Relaxed crystal structures

TiZn3Ga2 (P4/mmm), relaxed in r2SCAN:
{"group": "P4/mmm", "cell": {"a": 3.85, "c": 11.912}, "sites": [["Ga", "2f", 0, 0.5, 0], ["Ti", "2g", 0, 0, 0.1579], ["Ga", "2h", 0.5, 0.5, 0.1826], ["Zn", "4i", 0, 0.5, 0.3403], ["Zn", "1b", 0, 0, 0.5], ["Zn", "1d", 0.5, 0.5, 0.5]]}

VCuZn2Ga2 (P4/nmm), relaxed in r2SCAN:
{"group": "P4/nmm", "origin": 1, "cell": {"a": 3.696, "c": 11.953}, "sites": [["Ga", "2a", 0, 0, 0], ["V", "2c", 0, 0.5, 0.1737], ["Ga", "2c", 0, 0.5, 0.8115], ["Zn", "4f", 0, 0, 0.3502], ["Cu", "2c", 0, 0.5, 0.495]]}

VCuZn2Ga2 (P4/mmm), relaxed in r2SCAN:
{"group": "P4/mmm", "cell": {"a": 3.735, "c": 11.755}, "sites": [["Ga", "2f", 0, 0.5, 0], ["V", "2g", 0, 0, 0.1538], ["Ga", "2h", 0.5, 0.5, 0.1889], ["Zn", "4i", 0, 0.5, 0.3471], ["Cu", "1b", 0, 0, 0.5], ["Cu", "1d", 0.5, 0.5, 0.5]]}

TiZn3Ga2 (P4/nmm), relaxed in r2SCAN:
{"group": "P4/nmm", "origin": 1, "cell": {"a": 3.82, "c": 12.134}, "sites": [["Ga", "2a", 0, 0, 0], ["Ti", "2c", 0, 0.5, 0.1777], ["Ga", "2c", 0, 0.5, 0.8128], ["Zn", "4f", 0, 0, 0.3466], ["Zn", "2c", 0, 0.5, 0.4954]]}

CrCu2ZnGa2 (P4/mmm), relaxed in r2SCAN:
{"group": "P4/mmm", "cell": {"a": 2.958, "c": 9.189}, "sites": [["Cr", "1a", 0, 0, 0], ["Ga", "2h", 0.5, 0.5, 0.1828], ["Cu", "2g", 0, 0, 0.3432], ["Zn", "1d", 0.5, 0.5, 0.5]]}

TaZn5Ga3 (Cmcm), relaxed in r2SCAN:
{"group": "Cmcm", "cell": {"a": 3.805, "b": 36.95, "c": 3.823}, "sites": [["Ga", "4c", 0, 0.25, 0.25], ["Ta", "4c", 0, 0.8081, 0.25], ["Ga", "4c", 0, 0.6884, 0.25], ["Ga", "4c", 0, 0.3664, 0.25], ["Zn", "4c", 0, 0.1327, 0.25], ["Zn", "4c", 0, 0.922, 0.25], ["Zn", "4c", 0, 0.5802, 0.25], ["Zn", "4c", 0, 0.4733, 0.25], ["Zn", "4c", 0, 0.0258, 0.25]]}

HfZn3Ga2 (P4/mmm), relaxed in r2SCAN:
{"group": "P4/mmm", "cell": {"a": 3.933, "c": 12.129}, "sites": [["Ga", "2f", 0, 0.5, 0], ["Hf", "2g", 0, 0, 0.1624], ["Ga", "2h", 0.5, 0.5, 0.1905], ["Zn", "4i", 0, 0.5, 0.3473], ["Zn", "1b", 0, 0, 0.5], ["Zn", "1d", 0.5, 0.5, 0.5]]}

VCuZn2Ga2 (C2/m), relaxed in r2SCAN:
{"group": "C2/m", "cell": {"a": 8.222, "b": 3.803, "c": 5.654, "beta": 105.2}, "sites": [["V", "2a", 0, 0, 0], ["Cu", "2c", 0, 0, 0.5], ["Ga", "4i", 0.6519, 0, 0.8027], ["Zn", "4i", 0.6757, 0, 0.3257]]}
